Relaxed point defects in SiSe2 (P2/c)

Each is one defect in a periodic cell, named by the atoms that it adds and removes. Nearby atoms may have rearranged, and its site needn't be the most stable one. Unless it was free, the lattice is the bulk crystal's, which may come from another functional.

One interstitial Si atom (Se80Si41, charge +4), relaxed in r2SCAN+rVV10:
121
Lattice="0.0039 0 11.8038 -11.7083 0 5.8161 0 -24.1787 0" pbc="T T T"
Si -2.901 -19.434 1.497
Si -2.924 -9.655 1.465
Se -4.433 -18.273 2.731
Se -4.4 -8.46 2.737
Se -1.421 -20.589 2.815
Se -1.472 -10.848 2.764
Se -1.217 -1.179 2.875
Se -4.529 -23.083 2.986
Se -1.449 -15.757 3.107
Se -4.352 -13.303 3.081
Se -1.447 -6.029 3.13
Se -4.347 -3.619 3.081
Si -5.863 -14.491 4.304
Si -5.866 -4.802 4.338
Si -5.719 -0.283 4.321
Si 0.002 -14.564 4.421
Si -2.914 -14.529 4.358
Si -2.92 -4.846 4.4
Si -0.004 -4.825 4.424
Si 0.001 -0.03 4.424
Se -10.234 -15.714 5.596
Se -4.429 -15.711 5.613
Se -7.325 -13.319 5.602
Se -10.254 -6.018 5.601
Se -7.38 -3.609 5.59
Se -1.474 -13.373 5.691
Se -4.442 -5.982 5.666
Se -1.488 -3.627 5.692
Se -1.346 -22.991 5.832
Se -4.532 -1.527 5.838
Se -10.385 -1.114 5.79
Se -7.139 -23.292 5.93
Se -10.149 -20.508 5.997
Se -4.442 -20.123 6.007
Se -7.383 -17.788 5.964
Se -10.233 -10.864 6.024
Se -7.305 -8.463 6.039
Se -1.406 -18.055 6.074
Se -4.376 -10.856 6.064
Se -1.453 -8.458 6.091
Si -8.847 -19.098 7.154
Si -11.636 -24.1 7.291
Si -5.8 -21.741 7.281
Si -11.7 -19.39 7.329
Si -5.835 -18.717 7.303
Si -11.705 -9.664 7.296
Si -8.778 -9.662 7.311
Si -5.851 -9.659 7.335
Si -0.067 -24.105 7.373
Si -2.925 -9.661 7.361
Si 0.002 -9.662 7.376
Si -5.879 -0.546 7.355
Si -2.836 -19.051 7.488
Se -1.556 -20.477 8.649
Se -7.197 -20.227 8.561
Se -10.255 -18.106 8.593
Se -7.325 -10.858 8.606
Se -1.469 -10.863 8.647
Se -10.25 -8.462 8.582
Se -4.399 -8.464 8.634
Se -4.33 -17.786 8.69
Se -4.622 -23.291 8.768
Se -10.36 -22.988 8.835
Se -7.218 -1.538 8.867
Se -1.314 -1.118 8.875
Se -10.227 -13.371 8.975
Se -7.268 -5.98 9.004
Se -10.223 -3.635 8.972
Se -7.271 -15.717 9.052
Se -1.475 -15.713 9.076
Se -4.384 -13.319 9.072
Se -1.467 -6.007 9.067
Se -4.341 -3.591 9.097
Si -8.789 -14.536 10.304
Si 0.004 -14.501 10.328
Si -8.796 -4.853 10.27
Si -5.85 -4.8 10.34
Si -0.001 -4.8 10.329
Si -5.843 -14.496 10.368
Si -2.922 -14.495 10.372
Si -2.9 -4.827 10.381
Si -6.016 -0.304 10.387
Se -10.26 -15.768 11.545
Se -10.273 -6.036 11.534
Se -7.357 -13.315 11.593
Se -1.44 -13.307 11.63
Se -4.409 -5.996 11.633
Se -7.376 -3.631 11.603
Se -1.447 -3.605 11.642
Se -7.188 -23.083 11.715
Se -4.387 -15.683 11.674
Se -1.199 -22.872 11.818
Se -10.489 -1.184 11.785
Se -4.559 -1.248 11.828
Se -10.277 -20.58 11.856
Se -7.256 -18.288 11.912
Se -10.231 -10.845 11.908
Se -7.302 -8.459 11.934
Se -4.31 -20.715 12.022
Se -1.443 -18.227 12.019
Se -4.374 -10.843 11.967
Se -1.445 -8.471 11.986
Si -5.843 -19.506 13.23
Si -11.695 -19.365 13.155
Si -8.789 -19.428 13.166
Si -8.779 -9.653 13.208
Si -5.849 -9.648 13.238
Si -5.858 -24.175 13.253
Se -7.376 -20.703 14.452
Se -10.231 -18.215 14.455
Se -7.325 -10.843 14.507
Se -10.253 -8.467 14.49
Se -10.501 -22.871 14.646
Se -7.165 -1.234 14.684
Se -7.311 -15.687 14.807
Se -10.258 -13.312 14.84
Se -7.299 -6.002 14.845
Se -10.257 -3.612 14.833
Si -11.703 -24.113 16.14
Si -8.78 -14.498 16.104
Si -8.81 -4.839 16.098

One interstitial Si atom (Se80Si41, charge +2), relaxed in r2SCAN+rVV10:
121
Lattice="0.0039 0 11.8038 -11.7083 0 5.8161 0 -24.1787 0" pbc="T T T"
Si -0.034 -19.386 1.509
Si -2.805 -9.793 1.488
Si -0.091 -0.005 1.589
Se -4.566 -23.017 2.712
Se -4.476 -18.15 2.676
Se -4.281 -8.553 2.713
Se -1.554 -20.541 2.767
Se -1.364 -10.952 2.834
Se -4.325 -3.546 2.939
Se -1.378 -1.224 3.046
Se -1.398 -6.083 3.079
Se -1.419 -15.676 3.188
Se -4.33 -13.272 3.188
Si -5.96 -4.606 4.131
Si -2.977 -4.883 4.182
Si -5.83 -0.046 4.174
Si -8.749 -14.486 4.373
Si -5.822 -14.505 4.409
Si -2.893 -14.505 4.473
Si -0.011 -4.88 4.462
Si -0.08 -0.062 4.539
Se -4.592 -6.126 5.279
Se -7.315 -3.438 5.517
Se -7.135 -23.035 5.622
Se -10.221 -15.683 5.641
Se -4.385 -15.731 5.686
Se -7.29 -13.301 5.682
Se -4.516 -1.17 5.686
Se -1.443 -13.335 5.804
Se -10.176 -5.839 5.774
Se -1.646 -3.819 5.758
Se -7.282 -8.44 5.939
Se -10.555 -1.257 5.945
Se -1.328 -22.978 5.968
Se -4.366 -20.522 5.985
Se -7.359 -18.189 6.002
Se -4.213 -10.733 6.049
Se -10.289 -20.618 6.056
Se -1.434 -18.163 6.115
Se -10.088 -10.947 6.103
Se -1.317 -8.239 6.2
Si -5.827 -24.144 7.127
Si -5.765 -9.535 7.212
Si -8.819 -19.385 7.29
Si -5.888 -19.393 7.266
Si -2.958 -19.335 7.341
Si -8.665 -9.666 7.327
Si -0.026 -19.402 7.418
Si -11.581 -9.778 7.379
Si -2.792 -9.564 7.365
Si -2.96 -6 7.375
Si -0.099 -24.161 7.482
Se -7.355 -20.635 8.513
Se -4.299 -8.211 8.521
Se -4.59 -22.965 8.639
Se -10.268 -18.199 8.599
Se -4.476 -18.175 8.586
Se -7.091 -10.737 8.599
Se -10.141 -8.505 8.623
Se -7.049 -1.269 8.56
Se -1.553 -20.552 8.676
Se -1.399 -10.729 8.705
Se -10.487 -23.066 8.895
Se -7.385 -6.074 8.926
Se -4.222 -3.967 8.863
Se -1.42 -1.181 8.922
Se -7.296 -15.69 8.991
Se -1.413 -15.72 9.049
Se -4.335 -13.313 8.969
Se -10.322 -3.568 9.044
Se -10.223 -13.275 9.055
Se -1.343 -6.238 9.481
Si -5.84 -0.046 10.068
Si -5.904 -4.937 10.205
Si -8.809 -4.804 10.217
Si -11.675 -14.509 10.321
Si -8.748 -14.503 10.29
Si -5.822 -14.492 10.254
Si -2.892 -14.504 10.287
Si -0.107 -0.055 10.432
Si -2.932 -4.942 10.549
Se -7.283 -3.55 11.363
Se -7.136 -23.045 11.529
Se -7.276 -13.268 11.529
Se -10.198 -15.715 11.573
Se -4.376 -15.677 11.56
Se -1.442 -13.288 11.575
Se -10.222 -6.006 11.563
Se -4.55 -1.217 11.559
Se -4.539 -6.07 11.668
Se -1.587 -3.553 11.722
Se -1.357 -23.014 11.899
Se -4.362 -20.519 11.895
Se -7.358 -18.183 11.913
Se -4.267 -10.928 11.95
Se -10.57 -1.275 11.868
Se -10.271 -20.626 11.966
Se -1.439 -18.134 12.023
Se -10.208 -10.747 11.991
Se -7.19 -8.484 11.965
Se -1.308 -8.594 12.059
Si -5.837 0.002 13.02
Si -8.808 -19.389 13.203
Si -5.881 -19.383 13.172
Si -2.957 -19.321 13.242
Si -5.738 -9.735 13.224
Si -8.661 -9.645 13.265
Si -11.565 -9.528 13.333
Se -7.336 -20.635 14.421
Se -10.264 -18.215 14.513
Se -7.23 -10.904 14.504
Se -7.093 -1.241 14.476
Se -10.069 -8.406 14.613
Se -7.43 -5.827 14.722
Se -10.502 -23.053 14.806
Se -7.272 -15.663 14.891
Se -10.202 -13.287 14.881
Se -10.366 -3.516 14.918
Si -11.672 -14.507 16.142
Si -8.82 -4.685 16.134
Si -11.675 -4.66 16.359

One interstitial Si atom (Se80Si41, charge +1, atomic moments summing to 0.5 μB), loosely relaxed in r2SCAN+rVV10:
121
Lattice="0.0039 0 11.8038 -11.7083 0 5.8161 0 -24.1787 0" pbc="T T T"
Si -0.024 -19.375 1.524
Si -2.865 -9.735 1.474
Si -0.068 -24.135 1.635
Se -4.549 -22.987 2.695
Se -4.478 -18.144 2.672
Se -4.349 -8.523 2.711
Se -1.553 -20.507 2.792
Se -1.43 -10.913 2.813
Se -4.274 -3.582 2.879
Se -4.334 -13.306 3.136
Se -1.39 -6.085 3.148
Se -1.351 -1.186 3.079
Se -1.406 -15.695 3.171
Si -5.94 -4.634 4.046
Si -5.815 -0.03 4.15
Si -2.972 -4.865 4.252
Si -8.752 -14.509 4.365
Si -5.824 -14.518 4.381
Si -2.893 -14.516 4.436
Si -0.012 -4.844 4.494
Si -0.064 -0.034 4.583
Se -4.613 -6.059 5.331
Se -7.237 -3.401 5.456
Se -7.11 -23.015 5.608
Se -10.221 -15.7 5.648
Se -4.383 -15.733 5.666
Se -7.292 -13.319 5.661
Se -4.489 -1.144 5.651
Se -1.453 -13.337 5.768
Se -10.05 -5.8 5.847
Se -1.61 -3.77 5.76
Se -7.334 -8.496 5.913
Se -1.333 -22.972 6.018
Se -4.349 -20.499 5.976
Se -7.357 -18.186 5.992
Se -4.264 -10.832 6.016
Se -10.513 -1.186 5.999
Se -10.286 -20.609 6.068
Se -1.421 -18.146 6.118
Se -10.192 -10.951 6.077
Se -1.346 -8.321 6.236
Si -5.806 -24.145 7.104
Si -5.837 -9.638 7.176
Si -8.808 -19.38 7.294
Si -5.879 -19.384 7.256
Si -2.95 -19.315 7.343
Si -8.737 -9.691 7.292
Si -0.019 -19.387 7.427
Si -11.65 -9.738 7.355
Si -2.861 -9.651 7.354
Si -2.926 -6.316 7.416
Si -0.087 -24.147 7.532
Se -7.336 -20.625 8.51
Se -4.382 -8.29 8.466
Se -7.03 -1.26 8.545
Se -4.566 -22.961 8.616
Se -10.25 -18.192 8.61
Se -4.476 -18.157 8.579
Se -7.201 -10.823 8.555
Se -10.18 -8.502 8.6
Se -1.551 -20.516 8.695
Se -1.475 -10.813 8.72
Se -7.361 -6.06 8.925
Se -4.207 -3.952 8.862
Se -10.48 -23.002 8.953
Se -7.298 -15.696 8.982
Se -1.412 -15.725 9.048
Se -10.222 -13.276 9.036
Se -4.338 -13.324 8.974
Se -1.398 -1.156 8.984
Se -10.286 -3.565 9.07
Se -1.242 -6.157 9.406
Si -5.819 -0.037 10.052
Si -5.842 -4.924 10.187
Si -8.78 -4.812 10.241
Si -11.673 -14.51 10.3
Si -8.749 -14.499 10.28
Si -5.824 -14.505 10.254
Si -2.895 -14.516 10.291
Si -2.869 -4.941 10.48
Si -0.086 -0.025 10.485
Se -7.242 -3.572 11.381
Se -7.12 -23.014 11.499
Se -7.275 -13.282 11.531
Se -10.201 -15.711 11.564
Se -4.38 -15.704 11.552
Se -1.451 -13.311 11.593
Se -4.476 -6.111 11.595
Se -10.215 -5.99 11.592
Se -4.521 -1.18 11.552
Se -1.582 -3.601 11.802
Se -1.351 -22.981 11.94
Se -4.344 -20.495 11.879
Se -7.355 -18.187 11.896
Se -4.306 -10.893 11.932
Se -10.543 -1.236 11.91
Se -10.274 -20.615 11.971
Se -1.423 -18.128 12.025
Se -10.235 -10.821 12.007
Se -7.261 -8.494 11.963
Se -1.369 -8.534 12.043
Si -5.823 -24.147 12.998
Si -8.8 -19.386 13.2
Si -5.874 -19.379 13.158
Si -2.948 -19.306 13.244
Si -5.787 -9.719 13.215
Si -8.706 -9.68 13.271
Si -11.614 -9.624 13.359
Se -7.323 -20.627 14.414
Se -7.088 -1.2 14.449
Se -10.247 -18.204 14.518
Se -7.248 -10.931 14.492
Se -10.125 -8.474 14.626
Se -7.486 -5.798 14.659
Se -10.501 -23.007 14.846
Se -7.28 -15.691 14.879
Se -10.207 -13.311 14.881
Se -10.344 -3.434 15.017
Si -8.78 -4.635 16.144
Si -11.676 -14.518 16.154
Si -11.614 -4.658 16.458

Se in place of one Si atom (Se81Si39, charge +2), loosely relaxed in r2SCAN+rVV10:
120
Lattice="0.0039 0 11.8038 -11.7083 0 5.8161 0 -24.1787 0" pbc="T T T"
Si 0.002 -19.46 1.471
Si -2.93 -9.639 1.464
Si 0.001 -9.646 1.476
Se -0.029 -0.08 1.463
Se -1.513 -20.692 2.675
Se -4.376 -18.224 2.7
Se -1.472 -10.839 2.744
Se -4.392 -8.433 2.747
Se -4.553 -23.004 2.932
Se -4.469 -3.524 2.94
Se -1.397 -5.918 3.022
Se -1.45 -15.735 3.131
Se -4.383 -13.339 3.112
Se -1.245 -1.612 3.284
Si -2.968 -4.716 4.141
Si -8.78 -14.535 4.37
Si -5.853 -14.539 4.386
Si -2.925 -14.535 4.4
Si -5.851 -4.66 4.385
Si -5.851 -0.014 4.386
Si -8.737 -4.706 4.619
Se -1.501 -3.235 5.295
Se -10.495 -1.588 5.499
Se -10.257 -15.734 5.637
Se -4.297 -5.851 5.578
Se -4.394 -15.742 5.668
Se -7.323 -13.338 5.659
Se -1.472 -13.335 5.69
Se -10.308 -5.909 5.737
Se -7.155 -23.009 5.838
Se -7.233 -3.52 5.825
Se -1.264 -22.98 5.864
Se -4.557 -1.161 5.89
Se -4.388 -20.601 6.045
Se -10.234 -10.841 6.026
Se -4.375 -10.846 6.047
Se -7.314 -8.435 6.017
Se -10.189 -20.688 6.085
Se -7.326 -18.219 6.074
Se -1.427 -18.243 6.062
Se -1.443 -8.406 6.074
Si -5.855 -24.135 7.345
Si -5.859 -19.417 7.344
Si -2.936 -19.395 7.328
Si -8.775 -9.641 7.304
Si -5.85 -9.636 7.301
Si -2.925 -9.629 7.321
Si -8.779 -19.407 7.364
Si 0.004 -19.439 7.374
Se -1.507 -20.642 8.614
Se -10.299 -18.244 8.604
Se -4.398 -18.206 8.609
Se -7.312 -10.819 8.596
Se -1.478 -10.813 8.63
Se -10.25 -8.437 8.58
Se -4.399 -8.393 8.557
Se -7.327 -20.599 8.655
Se -1.356 -1.186 8.714
Se -4.572 -22.977 8.835
Se -7.127 -1.181 8.796
Se -10.453 -23.059 8.868
Se -10.058 -3.563 8.94
Se -7.306 -15.735 9.001
Se -1.451 -15.734 9.037
Se -10.231 -13.329 8.98
Se -4.38 -13.33 9.017
Se -1.316 -5.865 8.985
Se -4.425 -3.676 8.964
Se -7.342 -6.111 9.054
Si -11.631 -4.705 10.088
Si -11.705 -14.536 10.24
Si -2.956 -4.844 10.239
Si -0.012 -0.11 10.182
Si -8.778 -14.532 10.268
Si -5.851 -14.533 10.287
Si -2.924 -14.53 10.304
Si 0.004 -14.535 10.329
Si -5.849 -4.896 10.282
Si -8.741 -4.845 10.321
Si -5.85 -0.009 10.288
Si -11.688 -0.124 10.366
Si -0.064 -4.694 10.469
Se -10.252 -15.737 11.532
Se -4.356 -6.112 11.507
Se -4.393 -15.735 11.572
Se -7.323 -13.332 11.557
Se -1.469 -13.327 11.59
Se -10.38 -5.871 11.575
Se -7.275 -3.679 11.6
Se -1.643 -3.557 11.617
Se -7.131 -22.979 11.74
Se -1.244 -23.016 11.659
Se -10.34 -1.195 11.833
Se -4.571 -1.179 11.78
Se -10.189 -20.628 11.946
Se -4.383 -20.599 11.92
Se -10.225 -10.816 11.942
Se -7.302 -18.194 11.97
Se -1.408 -18.247 11.962
Se -4.387 -10.821 11.976
Se -7.303 -8.397 12.009
Se -1.45 -8.438 11.989
Si -11.698 -24.117 13.183
Si -5.846 -24.135 13.23
Si -8.768 -19.385 13.244
Si -5.846 -19.413 13.233
Si -2.924 -19.41 13.206
Si -11.705 -9.614 13.194
Si -8.776 -9.632 13.247
Si -5.851 -9.636 13.267
Se -7.32 -20.595 14.528
Se -10.283 -18.239 14.508
Se -7.325 -10.847 14.52
Se -10.256 -8.407 14.496
Se -10.416 -22.987 14.684
Se -7.137 -1.167 14.686
Se -7.307 -15.742 14.908
Se -10.228 -13.335 14.881
Se -7.398 -5.848 14.993
Se -10.193 -3.228 15.269

Se in place of one Si atom (Se81Si39, charge +1, atomic moments summing to 0.7 μB), relaxed in r2SCAN+rVV10:
120
Lattice="0.0039 0 11.8038 -11.7083 0 5.8161 0 -24.1787 0" pbc="T T T"
Se -0.014 -23.726 1.474
Si 0.001 -19.519 1.473
Si -2.928 -9.642 1.459
Se -1.479 -20.76 2.705
Se -4.366 -18.305 2.735
Se -1.472 -10.845 2.744
Se -4.39 -8.437 2.738
Se -4.582 -23.009 2.912
Se -4.477 -3.521 2.947
Se -1.406 -5.905 3.011
Se -1.095 -1.189 2.993
Se -1.453 -15.729 3.116
Se -4.391 -13.336 3.116
Si -2.938 -4.671 4.161
Si -8.783 -14.545 4.376
Si -5.856 -14.545 4.387
Si -2.928 -14.538 4.393
Si -0.001 -14.535 4.415
Si -5.853 -4.667 4.384
Si -5.852 -0.024 4.387
Si -8.768 -4.663 4.604
Se -1.508 -3.238 5.278
Se -10.262 -15.737 5.647
Se -4.293 -5.847 5.564
Se -4.393 -15.754 5.658
Se -7.325 -13.341 5.658
Se -1.475 -13.34 5.687
Se -1.094 -23.031 5.795
Se -10.3 -5.899 5.753
Se -7.226 -3.52 5.822
Se -10.63 -1.162 5.773
Se -7.125 -23.012 5.862
Se -4.509 -1.146 5.867
Se -7.338 -18.304 6.033
Se -10.234 -10.848 6.024
Se -4.368 -10.839 6.049
Se -7.315 -8.442 6.02
Se -10.226 -20.762 6.062
Se -4.346 -20.635 6.069
Se -1.441 -18.192 6.064
Se -1.442 -8.392 6.085
Si -5.803 -24.15 7.337
Si -8.783 -19.497 7.331
Si -5.852 -19.458 7.326
Si -2.925 -19.372 7.337
Si -11.706 -9.649 7.292
Si -8.774 -9.646 7.305
Si -5.848 -9.634 7.304
Si -2.921 -9.617 7.325
Si 0.003 -19.393 7.368
Se -7.311 -20.65 8.634
Se -1.49 -20.589 8.622
Se -10.276 -18.299 8.57
Se -4.431 -18.205 8.597
Se -7.308 -10.831 8.592
Se -1.475 -10.81 8.629
Se -10.248 -8.451 8.583
Se -4.401 -8.396 8.565
Se -1.366 -1.342 8.657
Se -7.067 -1.235 8.773
Se -4.538 -23.015 8.863
Se -10.077 -3.524 8.897
Se -9.878 -23.297 9.042
Se -7.308 -15.745 8.996
Se -10.231 -13.321 8.981
Se -4.383 -13.338 9.02
Se -7.334 -6.079 9.037
Se -1.307 -5.815 9.035
Se -4.403 -3.658 8.985
Se -1.453 -15.749 9.056
Si -11.678 -4.635 10.072
Si -0.277 -0.107 10.23
Si -8.781 -14.537 10.26
Si -5.853 -14.543 10.287
Si -2.926 -14.534 10.31
Si 0.002 -14.538 10.335
Si -5.849 -4.871 10.281
Si -8.77 -4.806 10.272
Si -2.928 -4.799 10.292
Si -11.419 -0.139 10.321
Si -5.847 -0.045 10.293
Si -0.022 -4.626 10.496
Se -1.802 -23.24 11.506
Se -10.258 -15.752 11.509
Se -4.363 -6.076 11.525
Se -10.389 -5.824 11.53
Se -4.396 -15.742 11.576
Se -7.327 -13.341 11.554
Se -1.472 -13.32 11.585
Se -7.297 -3.663 11.579
Se -7.163 -23.015 11.717
Se -1.626 -3.515 11.668
Se -4.635 -1.241 11.81
Se -4.396 -20.651 11.938
Se -10.207 -20.578 11.927
Se -10.227 -10.814 11.944
Se -10.332 -1.366 11.902
Se -1.43 -18.305 11.992
Se -7.267 -18.197 11.975
Se -4.387 -10.829 11.974
Se -7.301 -8.401 12
Se -1.447 -8.449 11.986
Si -5.898 -24.154 13.242
Si -5.852 -19.456 13.246
Si -2.921 -19.5 13.237
Si -8.778 -19.368 13.226
Si -11.703 -9.601 13.195
Si -8.777 -9.622 13.243
Si -11.695 -0.052 13.185
Si -5.85 -9.634 13.26
Se -7.363 -20.631 14.499
Se -10.268 -18.192 14.495
Se -7.326 -10.844 14.516
Se -10.252 -8.396 14.489
Se -10.581 -23.028 14.75
Se -7.189 -1.15 14.714
Se -7.309 -15.759 14.919
Se -10.227 -13.346 14.881
Se -7.41 -5.84 15.003
Se -10.192 -3.229 15.292

Si in place of one Se atom (Se79Si41, charge -2), loosely relaxed in r2SCAN+rVV10:
120
Lattice="0.0039 0 11.8038 -11.7083 0 5.8161 0 -24.1787 0" pbc="T T T"
Si -2.921 -9.654 1.459
Se -1.582 -20.576 2.735
Se -4.458 -18.141 2.716
Se -1.468 -10.859 2.745
Se -4.399 -8.457 2.725
Se -4.586 -23.004 2.943
Se -0.942 -0.975 2.979
Se -1.47 -15.779 3.125
Se -4.39 -13.344 3.117
Se -1.444 -5.955 3.149
Se -4.394 -3.557 3.121
Si -8.789 -14.551 4.371
Si -5.858 -14.556 4.388
Si -2.927 -14.56 4.391
Si -0.004 -14.591 4.404
Si -8.793 -4.822 4.385
Si -5.858 -4.755 4.397
Si -2.922 -4.745 4.403
Si 0 -4.697 4.408
Si -5.88 -0.001 4.412
Se -10.265 -15.751 5.629
Se -10.275 -6.026 5.642
Se -1.485 -3.471 5.63
Se -4.398 -15.744 5.674
Se -1.459 -13.355 5.666
Se -7.328 -13.347 5.658
Se -4.396 -5.955 5.678
Se -7.359 -3.605 5.676
Se -10.441 -1.16 5.785
Se -1.091 -23.076 5.864
Se -7.134 -22.948 5.868
Se -4.602 -1.171 5.912
Si -10.229 -20.991 5.98
Se -7.306 -18.216 6.023
Se -10.233 -10.857 6.034
Se -4.35 -20.57 6.118
Se -1.431 -18.185 6.101
Se -4.374 -10.862 6.067
Se -7.304 -8.458 6.051
Se -1.446 -8.449 6.091
Si -11.609 -23.946 7.219
Si -11.693 -19.567 7.174
Si -8.843 -19.533 7.225
Si -5.873 -19.357 7.349
Si -8.775 -9.659 7.32
Si -5.846 -9.657 7.335
Si -11.702 -9.65 7.301
Si -5.876 -24.127 7.364
Si -0.018 -19.408 7.416
Si -2.928 -19.339 7.389
Si -2.918 -9.658 7.352
Se -10.235 -22.337 8.069
Se -10.295 -18.226 8.457
Se -4.408 -18.108 8.609
Se -7.317 -10.864 8.602
Se -1.464 -10.867 8.635
Se -10.243 -8.456 8.591
Se -4.39 -8.454 8.618
Se -7.287 -20.51 8.674
Se -1.51 -20.54 8.705
Se -7.192 -1.158 8.796
Se -4.567 -23.04 8.886
Se -10.189 -3.582 8.938
Se -1.33 -1.266 8.851
Se -7.3 -15.783 8.985
Se -1.451 -15.723 9.022
Se -10.234 -13.383 8.959
Se -4.39 -13.344 9.019
Se -7.283 -6.003 9.015
Se -1.447 -5.97 9.052
Se -4.362 -3.581 9.063
Si -8.784 -14.595 10.246
Si -11.083 -24.063 10.284
Si -5.859 -14.571 10.275
Si -2.928 -14.548 10.303
Si 0.003 -14.547 10.328
Si -8.788 -4.8 10.254
Si -5.855 -4.777 10.312
Si -2.918 -4.796 10.348
Si -5.899 -0.037 10.315
Si -0.063 -0.044 10.305
Si -0.001 -4.773 10.362
Se -10.261 -15.788 11.51
Se -7.344 -13.373 11.537
Se -10.298 -5.953 11.522
Se -4.396 -15.744 11.575
Se -1.475 -13.339 11.592
Se -4.41 -6 11.596
Se -7.353 -3.597 11.559
Se -1.412 -23.066 11.719
Se -1.48 -3.611 11.656
Se -7.186 -22.992 11.751
Se -4.648 -1.208 11.833
Se -10.241 -20.571 11.948
Se -10.23 -10.868 11.922
Se -4.412 -20.531 11.96
Se -7.345 -18.153 11.964
Se -1.478 -18.165 11.98
Se -4.367 -10.855 11.969
Se -7.302 -8.456 11.95
Se -1.443 -8.444 12.004
Se -10.408 -1.516 11.986
Si -8.811 -19.358 13.234
Si -5.883 -19.367 13.24
Si -11.7 -9.659 13.187
Si -8.773 -9.667 13.209
Si -5.845 -9.657 13.235
Si -11.696 -0.116 13.194
Si -5.912 -24.133 13.27
Si -2.936 -19.328 13.252
Se -7.36 -20.562 14.513
Se -10.286 -18.189 14.531
Se -7.316 -10.872 14.492
Se -10.244 -8.459 14.472
Se -10.507 -23.006 14.686
Se -7.204 -1.138 14.734
Se -7.313 -15.743 14.903
Se -10.229 -13.334 14.884
Se -7.288 -5.995 14.919
Se -10.221 -3.607 14.905

Si in place of one Se atom (Se79Si41, charge -1, atomic moments summing to 0.4 μB), loosely relaxed in r2SCAN+rVV10:
120
Lattice="0.0039 0 11.8038 -11.7083 0 5.8161 0 -24.1787 0" pbc="T T T"
Si -0.008 -24.042 1.337
Si -2.929 -19.37 1.459
Si -2.92 -9.658 1.459
Se -4.415 -18.148 2.719
Se -1.466 -10.86 2.748
Se -4.394 -8.454 2.725
Se -1.625 -20.641 2.786
Se -1.149 -1.082 2.884
Se -4.574 -23.001 2.972
Se -1.469 -15.772 3.13
Se -4.388 -13.342 3.118
Se -1.46 -5.954 3.113
Se -4.382 -3.551 3.128
Si -2.929 -14.555 4.396
Si -0.004 -14.584 4.413
Si -8.789 -14.545 4.388
Si -5.858 -14.544 4.395
Si -5.853 -4.754 4.401
Si -2.919 -4.756 4.399
Si -5.868 -0.008 4.432
Se -10.293 -5.986 5.608
Se -10.263 -15.743 5.652
Se -4.402 -15.737 5.679
Se -1.463 -13.356 5.677
Se -7.327 -13.329 5.66
Se -4.388 -5.946 5.686
Se -7.369 -3.6 5.661
Se -1.458 -3.534 5.653
Se -10.462 -1.133 5.719
Se -1.206 -22.867 5.791
Se -7.102 -22.953 5.904
Se -4.593 -1.204 5.916
Se -10.229 -10.866 6.035
Se -7.304 -8.458 6.048
Se -4.367 -20.577 6.112
Se -7.372 -18.311 6.099
Se -1.425 -18.182 6.085
Se -4.375 -10.859 6.066
Se -1.443 -8.455 6.083
Si -10.2 -21.117 6.179
Si -11.688 -19.649 7.273
Si -11.701 -9.658 7.297
Si -8.773 -9.662 7.318
Si -5.846 -9.656 7.334
Si -2.918 -9.658 7.349
Si -5.837 -24.146 7.384
Si -8.832 -19.624 7.373
Si -5.875 -19.401 7.393
Si -0.008 -19.396 7.401
Si -2.935 -19.333 7.36
Se -10.396 -22.661 8.411
Se -10.306 -18.319 8.568
Se -4.403 -18.118 8.605
Se -7.314 -10.857 8.606
Se -1.465 -10.862 8.635
Se -10.245 -8.452 8.579
Se -4.388 -8.449 8.615
Se -1.512 -20.553 8.663
Se -1.196 -1.153 8.662
Se -7.231 -20.573 8.776
Se -7.161 -1.154 8.826
Se -4.498 -23.078 8.894
Se -7.301 -15.779 9
Se -10.235 -13.379 8.967
Se -4.39 -13.343 9.021
Se -7.278 -6.018 9.012
Se -1.454 -5.983 9.015
Se -10.19 -3.602 8.956
Se -4.388 -3.577 9.028
Se -1.453 -15.74 9.052
Si -11.555 -24.011 10.143
Si -0.028 -24.138 10.223
Si -11.704 -4.758 10.212
Si -8.783 -14.584 10.258
Si -5.858 -14.561 10.284
Si -2.93 -14.539 10.312
Si 0.002 -14.547 10.344
Si -8.783 -4.835 10.259
Si -5.854 -4.781 10.304
Si -2.924 -4.786 10.292
Si 0.001 -4.76 10.285
Si -5.848 -0.041 10.335
Se -10.26 -15.778 11.524
Se -7.341 -13.362 11.546
Se -10.294 -6.009 11.505
Se -1.475 -3.533 11.526
Se -4.396 -15.735 11.585
Se -1.475 -13.327 11.595
Se -4.387 -5.975 11.585
Se -7.362 -3.627 11.571
Se -1.434 -23.058 11.658
Se -10.304 -1.036 11.681
Se -7.097 -22.948 11.762
Se -10.201 -20.53 11.934
Se -10.226 -10.868 11.924
Se -4.639 -1.242 11.862
Se -4.407 -20.542 11.962
Se -1.401 -18.278 12.003
Se -7.321 -18.134 11.998
Se -4.369 -10.857 11.972
Se -7.3 -8.456 11.955
Se -1.443 -8.454 11.997
Si -11.629 -24.024 13.097
Si -11.699 -9.661 13.186
Si -8.772 -9.668 13.214
Si -5.843 -9.658 13.24
Si -5.881 -24.133 13.287
Si -5.858 -19.361 13.255
Si -8.781 -19.343 13.263
Se -7.334 -20.557 14.533
Se -7.315 -10.869 14.499
Se -10.244 -8.462 14.477
Se -10.287 -18.218 14.562
Se -10.466 -22.828 14.673
Se -7.197 -1.126 14.743
Se -10.195 -3.617 14.828
Se -7.315 -15.752 14.931
Se -10.233 -13.343 14.891
Se -7.268 -6.001 14.917
Si -8.782 -4.819 16.155
